Relaxed structures: Pm-3m YPd3(100) on Fm-3m Cu(100)

5 cells of YPd3(100) on 13 of Cu(100), with [02-1] along [015]; the film is strained by −0.3% and −0.3% in the plane and +0.4% along its normal. The learned potential PET-MAD placed the film on the substrate, for up to three pairs of terminations. DFT then relaxed up to 6 Å on each side of the interface, with the rest of the substrate held and the rest of the film rigid, and the same atoms of each slab alone.

The interface (91 Cu, 45 Pd and 15 Y atoms), relaxed in r2SCAN+rVV10:
151
Lattice="-7.5718 -5.0479 0 5.0479 -7.5718 0 0 0 36" pbc="T T F"
Cu -2.524 -10.097 6.577
Cu 0 -10.097 6.577
Cu -5.048 -7.573 6.577
Cu -2.524 -7.573 6.577
Cu 0 -7.573 6.577
Cu 2.524 -7.573 6.577
Cu -5.048 -5.049 6.577
Cu -2.524 -5.049 6.577
Cu 0 -5.049 6.577
Cu 2.524 -5.049 6.577
Cu -2.524 -2.525 6.577
Cu 0 -2.525 6.577
Cu 0 -0.001 6.577
Cu -1.263 -11.359 8.296
Cu -3.787 -8.835 8.296
Cu -1.263 -8.835 8.296
Cu 1.261 -8.835 8.296
Cu -6.31 -6.311 8.296
Cu -3.787 -6.311 8.296
Cu -1.263 -6.311 8.296
Cu 1.261 -6.311 8.296
Cu 3.785 -6.311 8.296
Cu -3.787 -3.787 8.296
Cu -1.263 -3.787 8.296
Cu 1.261 -3.787 8.296
Cu -1.263 -1.263 8.296
Cu -2.523 -10.095 10.073
Cu 0.001 -10.095 10.073
Cu -5.047 -7.571 10.073
Cu -2.523 -7.571 10.073
Cu 0.001 -7.571 10.073
Cu 2.525 -7.571 10.073
Cu -7.571 -5.047 10.073
Cu -5.047 -5.047 10.073
Cu -2.523 -5.047 10.073
Cu 0.001 -5.047 10.073
Cu 2.525 -5.047 10.073
Cu -2.523 -2.523 10.073
Cu 0.001 -2.523 10.073
Cu -1.262 -11.358 11.827
Cu -3.786 -8.834 11.827
Cu -1.262 -8.834 11.827
Cu 1.262 -8.834 11.827
Cu -6.31 -6.31 11.827
Cu -3.786 -6.31 11.827
Cu -1.262 -6.31 11.827
Cu 1.262 -6.31 11.827
Cu 3.786 -6.31 11.827
Cu -3.786 -3.786 11.827
Cu -1.262 -3.786 11.827
Cu 1.262 -3.786 11.827
Cu -1.262 -1.262 11.827
Cu -2.496 -10.115 13.591
Cu 0.026 -10.085 13.628
Cu -5.046 -7.569 13.586
Cu -2.493 -7.587 13.584
Cu 0.017 -7.601 13.617
Cu 2.499 -7.59 13.626
Cu 5.024 -7.56 13.596
Cu -0.023 -5.072 13.598
Cu 2.508 -5.083 13.583
Cu -5.034 -5.013 13.586
Cu -2.504 -5.019 13.599
Cu -2.543 -2.498 13.621
Cu -0.032 -2.505 13.585
Cu -3.765 -8.892 15.257
Cu -6.321 -6.259 15.275
Cu -3.724 -6.287 15.274
Cu 1.202 -3.794 15.267
Cu -1.221 -11.35 15.374
Cu -1.23 -8.875 15.417
Cu -1.254 -6.37 15.367
Cu 1.22 -6.349 15.408
Cu 3.74 -6.328 15.364
Cu -3.751 -3.75 15.428
Cu -1.274 -3.718 15.373
Cu -1.292 -1.231 15.426
Cu 1.261 -8.837 15.546
Cu -5.024 -7.583 16.795
Cu -0.059 -4.993 17.042
Cu -2.461 -12.566 17.071
Cu -2.618 -10.157 17.074
Cu -2.66 -7.711 17.118
Cu -4.923 -5.191 17.108
Cu -2.45 -5.091 17.068
Cu 2.394 -4.921 17.07
Cu 0.171 -2.382 17.157
Cu 0.017 -10.268 17.31
Cu -0.188 -7.627 17.303
Cu 2.471 -7.396 17.309
Cu -2.345 -2.459 17.322
Pd -1.537 -9.323 19.126
Pd 1.231 -8.826 19.113
Pd 0.769 -6.093 19.095
Pd -3.386 -3.993 19.087
Pd -0.571 -3.614 19.139
Pd -1.047 -0.769 19.127
Pd -5.223 -7.55 19.174
Pd -2.082 -6.505 19.165
Pd 3.468 -5.447 19.183
Pd -6.085 -4.624 19.181
Pd -3.323 -8.529 21.127
Y -4.133 -5.794 21.128
Y 1.483 -4.294 21.147
Pd 0.157 -10.552 21.201
Y -0.518 -7.759 21.198
Pd 2.268 -7.1 21.204
Y -2.109 -2.322 21.201
Pd 0.668 -1.528 21.189
Y -2.577 -11.341 21.268
Pd -1.322 -5.041 21.338
Pd -1.573 -9.556 23.233
Pd 1.206 -8.826 23.235
Pd 3.978 -8.085 23.242
Pd -5.104 -7.563 23.204
Pd -2.351 -6.816 23.23
Pd 0.477 -6.047 23.243
Pd 3.227 -5.274 23.227
Pd -5.862 -4.795 23.231
Pd -3.117 -4.035 23.24
Pd -0.294 -3.266 23.239
Y -2.583 -11.349 25.258
Pd 0.195 -10.59 25.265
Pd -3.339 -8.571 25.265
Y -0.564 -7.815 25.258
Pd 2.214 -7.056 25.265
Y -4.097 -5.796 25.258
Pd -1.32 -5.037 25.265
Y 1.455 -4.282 25.258
Y -2.078 -2.262 25.258
Pd 0.7 -1.504 25.265
Pd -1.571 -9.582 27.335
Pd 1.205 -8.823 27.334
Pd 3.982 -8.068 27.335
Pd -5.104 -7.563 27.335
Pd -2.329 -6.804 27.334
Pd 0.448 -6.048 27.335
Pd 3.224 -5.29 27.334
Pd -5.862 -4.785 27.334
Pd -3.085 -4.029 27.335
Pd -0.31 -3.271 27.334
Pd 0.196 -10.589 29.189
Pd -3.338 -8.57 29.189
Pd 2.215 -7.056 29.189
Pd -1.318 -5.036 29.189
Pd 0.701 -1.503 29.189
Y -2.58 -11.341 29.432
Y -0.561 -7.808 29.432
Y -4.094 -5.788 29.432
Y 1.458 -4.274 29.432
Y -2.075 -2.255 29.432

The strained slab of Pm-3m YPd3(100) alone (45 Pd and 15 Y atoms), relaxed in r2SCAN+rVV10:
60
Lattice="-7.5718 -5.0479 0 5.0479 -7.5718 0 0 0 24" pbc="T T F"
Pd -1.574 -9.583 6.897
Pd 1.202 -8.826 6.897
Pd 3.979 -8.069 6.897
Pd -5.108 -7.564 6.897
Pd -2.331 -6.807 6.897
Pd 0.445 -6.05 6.897
Pd 3.221 -5.293 6.897
Pd -5.865 -4.788 6.897
Pd -3.088 -4.031 6.897
Pd -0.312 -3.273 6.897
Y -2.583 -11.351 8.849
Y -0.564 -7.817 8.849
Y -4.098 -5.798 8.849
Y 1.455 -4.284 8.849
Y -2.078 -2.265 8.849
Pd 0.193 -10.593 8.894
Pd -3.341 -8.574 8.894
Pd 2.212 -7.06 8.894
Pd -1.321 -5.041 8.894
Pd 0.698 -1.507 8.894
Pd -1.574 -9.585 10.922
Pd 1.203 -8.827 10.921
Pd 3.979 -8.07 10.922
Pd -5.107 -7.566 10.922
Pd -2.331 -6.808 10.921
Pd 0.445 -6.051 10.922
Pd 3.222 -5.294 10.921
Pd -5.864 -4.789 10.921
Pd -3.088 -4.032 10.922
Pd -0.312 -3.274 10.921
Y -2.584 -11.353 12.934
Pd 0.194 -10.594 12.941
Pd -3.339 -8.575 12.941
Y -0.564 -7.819 12.934
Pd 2.213 -7.061 12.941
Y -4.098 -5.8 12.934
Pd -1.32 -5.041 12.941
Y 1.455 -4.286 12.934
Y -2.079 -2.267 12.934
Pd 0.699 -1.508 12.941
Pd -1.572 -9.586 15.011
Pd 1.204 -8.827 15.011
Pd 3.981 -8.072 15.011
Pd -5.105 -7.567 15.011
Pd -2.33 -6.808 15.011
Pd 0.448 -6.052 15.011
Pd 3.223 -5.294 15.011
Pd -5.863 -4.789 15.011
Pd -3.086 -4.033 15.011
Pd -0.31 -3.275 15.011
Pd 0.195 -10.593 16.866
Pd -3.338 -8.574 16.866
Pd 2.214 -7.06 16.866
Pd -1.319 -5.04 16.866
Pd 0.7 -1.507 16.866
Y -2.581 -11.345 17.108
Y -0.562 -7.812 17.108
Y -4.095 -5.793 17.108
Y 1.457 -4.278 17.108
Y -2.076 -2.259 17.108

The interface (91 Cu, 45 Pd and 15 Y atoms), relaxed in r2SCAN+rVV10:
151
Lattice="-7.5718 -5.0479 0 5.0479 -7.5718 0 0 0 36" pbc="T T F"
Cu -2.524 -10.097 6.509
Cu 0 -10.097 6.509
Cu -5.048 -7.573 6.509
Cu -2.524 -7.573 6.509
Cu 0 -7.573 6.509
Cu 2.524 -7.573 6.509
Cu -5.048 -5.049 6.509
Cu -2.524 -5.049 6.509
Cu 0 -5.049 6.509
Cu 2.524 -5.049 6.509
Cu -2.524 -2.525 6.509
Cu 0 -2.525 6.509
Cu 0 -0.001 6.509
Cu -1.263 -11.359 8.227
Cu -3.787 -8.835 8.227
Cu -1.263 -8.835 8.227
Cu 1.261 -8.835 8.227
Cu -6.31 -6.311 8.227
Cu -3.787 -6.311 8.227
Cu -1.263 -6.311 8.227
Cu 1.261 -6.311 8.227
Cu 3.785 -6.311 8.227
Cu -3.787 -3.787 8.227
Cu -1.263 -3.787 8.227
Cu 1.261 -3.787 8.227
Cu -1.263 -1.263 8.227
Cu -2.523 -10.095 10.005
Cu 0.001 -10.095 10.005
Cu -5.047 -7.571 10.005
Cu -2.523 -7.571 10.005
Cu 0.001 -7.571 10.005
Cu 2.525 -7.571 10.005
Cu -7.571 -5.047 10.005
Cu -5.047 -5.047 10.005
Cu -2.523 -5.047 10.005
Cu 0.001 -5.047 10.005
Cu 2.525 -5.047 10.005
Cu -2.523 -2.523 10.005
Cu 0.001 -2.523 10.005
Cu -1.262 -11.358 11.759
Cu -3.786 -8.834 11.759
Cu -1.262 -8.834 11.759
Cu 1.262 -8.834 11.759
Cu -6.31 -6.31 11.759
Cu -3.786 -6.31 11.759
Cu -1.262 -6.31 11.759
Cu 1.262 -6.31 11.759
Cu 3.786 -6.31 11.759
Cu -3.786 -3.786 11.759
Cu -1.262 -3.786 11.759
Cu 1.262 -3.786 11.759
Cu -1.262 -1.262 11.759
Cu -2.556 -10.083 13.527
Cu -0.006 -10.092 13.521
Cu -2.545 -7.553 13.531
Cu 2.548 -7.554 13.528
Cu 0.009 -7.542 13.524
Cu -5.062 -5.083 13.524
Cu -2.508 -5.072 13.528
Cu -2.492 -2.535 13.522
Cu -0.019 -0.018 13.531
Cu -5.071 -7.587 13.562
Cu 0.028 -5.038 13.559
Cu 2.515 -5.023 13.562
Cu 0.015 -2.551 13.558
Cu -1.312 -11.38 15.214
Cu -1.293 -8.778 15.223
Cu 1.313 -8.81 15.207
Cu -3.772 -3.832 15.201
Cu -3.836 -6.343 15.319
Cu -1.221 -6.285 15.313
Cu 1.309 -6.31 15.348
Cu 3.763 -6.266 15.318
Cu -1.254 -3.834 15.34
Cu -1.229 -1.311 15.31
Cu -3.791 -8.79 15.371
Cu -6.354 -6.324 15.358
Cu 1.271 -3.789 15.428
Cu 0.003 -10.089 16.723
Cu 2.589 -7.71 17.048
Cu -2.662 -5.084 17.03
Cu -2.623 -2.618 17.049
Cu -2.575 -12.499 17.059
Cu -2.417 -10.003 17.08
Cu 0.094 -7.671 17.066
Cu -2.395 -7.492 17.086
Cu -5.147 -4.946 17.064
Cu -5.117 -7.453 17.227
Cu 0.074 -5.178 17.186
Cu 2.647 -5.006 17.213
Cu -0.13 -2.62 17.202
Pd 1.251 -3.85 19.238
Pd -2.868 -11.054 19.35
Pd -4.167 -5.496 19.329
Y 0.002 -10.2 19.386
Pd -0.879 -7.355 19.38
Pd -2.198 -1.728 19.365
Y -3.549 -8.304 19.468
Y 1.876 -6.627 19.466
Y -1.509 -4.513 19.46
Y 0.623 -1.089 19.465
Pd -1.769 -9.214 21.399
Pd 0.977 -8.425 21.394
Pd 3.779 -7.655 21.434
Pd -5.282 -7.181 21.422
Pd -2.533 -6.402 21.434
Pd 0.216 -5.614 21.425
Pd 2.991 -4.91 21.428
Pd -6.031 -4.379 21.394
Pd -3.289 -3.602 21.388
Pd -0.487 -2.837 21.42
Pd -2.78 -10.946 23.456
Y -0.005 -10.187 23.492
Y -3.535 -8.172 23.493
Pd -0.766 -7.415 23.453
Y 2.006 -6.66 23.494
Pd -4.296 -5.388 23.454
Y -1.529 -4.629 23.493
Pd 1.253 -3.876 23.465
Pd -2.282 -1.857 23.452
Y 0.502 -1.095 23.492
Pd -1.774 -9.177 25.495
Pd 1.002 -8.42 25.495
Pd 3.779 -7.663 25.495
Pd -5.308 -7.158 25.495
Pd -2.531 -6.401 25.495
Pd 0.245 -5.644 25.495
Pd 3.021 -4.887 25.495
Pd -6.065 -4.382 25.495
Pd -3.288 -3.625 25.495
Pd -0.512 -2.868 25.495
Pd -2.782 -10.941 27.536
Pd -0.763 -7.407 27.536
Pd -4.297 -5.388 27.536
Pd 1.256 -3.873 27.536
Pd -2.278 -1.854 27.536
Y -0.005 -10.184 27.569
Y -3.538 -8.165 27.569
Y 2.014 -6.651 27.569
Y -1.519 -4.632 27.569
Y 0.5 -1.098 27.569
Pd -1.773 -9.173 29.523
Pd 1.003 -8.416 29.523
Pd 3.78 -7.658 29.523
Pd -5.306 -7.153 29.523
Pd -2.531 -6.396 29.523
Pd 0.247 -5.639 29.523
Pd 3.022 -4.882 29.523
Pd -6.064 -4.377 29.523
Pd -3.287 -3.62 29.523
Pd -0.512 -2.863 29.523

The strained slab of Pm-3m YPd3(100) alone (45 Pd and 15 Y atoms), relaxed in r2SCAN+rVV10:
60
Lattice="-7.5718 -5.0479 0 5.0479 -7.5718 0 0 0 24" pbc="T T F"
Y -0.009 -10.197 6.958
Y -3.542 -8.178 6.958
Y 2.011 -6.664 6.958
Y -1.523 -4.645 6.958
Y 0.496 -1.111 6.958
Pd -2.785 -10.955 7.128
Pd -0.766 -7.422 7.128
Pd -4.3 -5.403 7.128
Pd 1.253 -3.888 7.128
Pd -2.28 -1.869 7.128
Pd -1.776 -9.188 9.002
Pd 1.001 -8.431 9.002
Pd 3.777 -7.674 9.002
Pd -5.309 -7.169 9.002
Pd -2.533 -6.412 9.002
Pd 0.243 -5.655 9.002
Pd 3.02 -4.898 9.002
Pd -6.066 -4.393 9.002
Pd -3.29 -3.636 9.002
Pd -0.514 -2.878 9.002
Pd -2.785 -10.955 11.052
Y -0.009 -10.198 11.075
Y -3.542 -8.179 11.075
Pd -0.766 -7.422 11.052
Y 2.01 -6.665 11.075
Pd -4.3 -5.403 11.052
Y -1.523 -4.646 11.075
Pd 1.253 -3.888 11.052
Pd -2.28 -1.869 11.052
Y 0.496 -1.112 11.075
Pd -1.776 -9.189 13.082
Pd 1 -8.432 13.082
Pd 3.777 -7.675 13.082
Pd -5.309 -7.17 13.082
Pd -2.533 -6.413 13.082
Pd 0.243 -5.656 13.082
Pd 3.02 -4.899 13.082
Pd -6.067 -4.394 13.082
Pd -3.29 -3.637 13.082
Pd -0.514 -2.88 13.082
Pd -2.784 -10.953 15.123
Pd -0.765 -7.419 15.123
Pd -4.298 -5.4 15.123
Pd 1.254 -3.886 15.123
Pd -2.279 -1.866 15.123
Y -0.007 -10.196 15.156
Y -3.54 -8.177 15.156
Y 2.013 -6.663 15.156
Y -1.521 -4.644 15.156
Y 0.498 -1.11 15.156
Pd -1.774 -9.184 17.11
Pd 1.001 -8.428 17.11
Pd 3.778 -7.67 17.11
Pd -5.308 -7.165 17.11
Pd -2.532 -6.409 17.11
Pd 0.245 -5.651 17.11
Pd 3.02 -4.894 17.11
Pd -6.066 -4.389 17.11
Pd -3.289 -3.632 17.11
Pd -0.513 -2.875 17.11
